Relaxed surfaces of GaNb3 (Pm-3n)

Miller indices refer to the conventional cell with roughly a = 5.2 Å. A slab's termination, or an adsorbate's site, needn't be the most stable one. Unless it was free, the lattice is the bulk crystal's, which may come from another functional.

A (100) slab (8 Ga and 24 Nb atoms), relaxed in RPBE:
32
Lattice="7.3733 0 0 0 7.3733 0 0 0 25.2074" pbc="T T F"
Nb 1.843 1.843 7.515
Ga 3.685 0.001 8.664
Ga 0.001 3.685 8.664
Nb 6.555 0.962 8.845
Nb 4.505 2.724 8.845
Nb 2.724 4.505 8.845
Nb 0.962 6.555 8.845
Nb 5.53 5.53 9.844
Nb 1.843 1.843 10.004
Nb 4.625 0.908 11.272
Nb 6.435 2.778 11.272
Nb 0.908 4.625 11.272
Nb 2.778 6.435 11.272
Ga 3.698 3.698 11.369
Ga 7.362 7.362 11.369
Nb 5.53 5.53 12.548
Nb 1.843 1.843 12.659
Ga 3.676 0.011 13.838
Ga 0.011 3.676 13.838
Nb 6.465 0.939 13.936
Nb 4.595 2.748 13.936
Nb 2.748 4.595 13.936
Nb 0.939 6.465 13.936
Nb 5.53 5.53 15.203
Nb 1.843 1.843 15.363
Nb 4.649 0.818 16.362
Nb 6.411 2.869 16.362
Nb 0.818 4.649 16.362
Nb 2.869 6.411 16.362
Ga 3.688 3.688 16.543
Ga 7.372 7.372 16.543
Nb 5.53 5.53 17.692

A (100) slab with N added as an adsorbate (8 Ga, 1 N and 24 Nb atoms), relaxed in RPBE with the first 23 atoms held:
33
Lattice="7.3733 0 0 0 7.3733 0 0 0 25.2074" pbc="T T F"
Nb 1.843 1.843 6.265
Ga 3.685 0.001 7.414
Ga 0.001 3.685 7.414
Nb 6.555 0.962 7.595
Nb 4.505 2.724 7.595
Nb 2.724 4.505 7.595
Nb 0.962 6.555 7.595
Nb 5.53 5.53 8.594
Nb 1.843 1.843 8.754
Nb 4.625 0.908 10.022
Nb 6.435 2.778 10.022
Nb 0.908 4.625 10.022
Nb 2.778 6.435 10.022
Ga 3.698 3.698 10.119
Ga 7.362 7.362 10.119
Nb 5.53 5.53 11.298
Nb 1.843 1.843 11.409
Ga 3.676 0.011 12.588
Ga 0.011 3.676 12.588
Nb 6.465 0.939 12.686
Nb 4.595 2.748 12.686
Nb 2.748 4.595 12.686
Nb 0.939 6.465 12.686
Nb 5.535 5.525 13.937
Nb 1.824 1.862 14.132
Nb 4.575 0.832 15.102
Nb 2.855 6.485 15.102
Nb 6.443 2.781 15.222
Nb 0.907 4.615 15.223
Ga 3.716 3.714 15.288
Ga 7.345 7.344 15.287
Nb 5.601 5.458 16.552
N 6.934 4.128 16.736
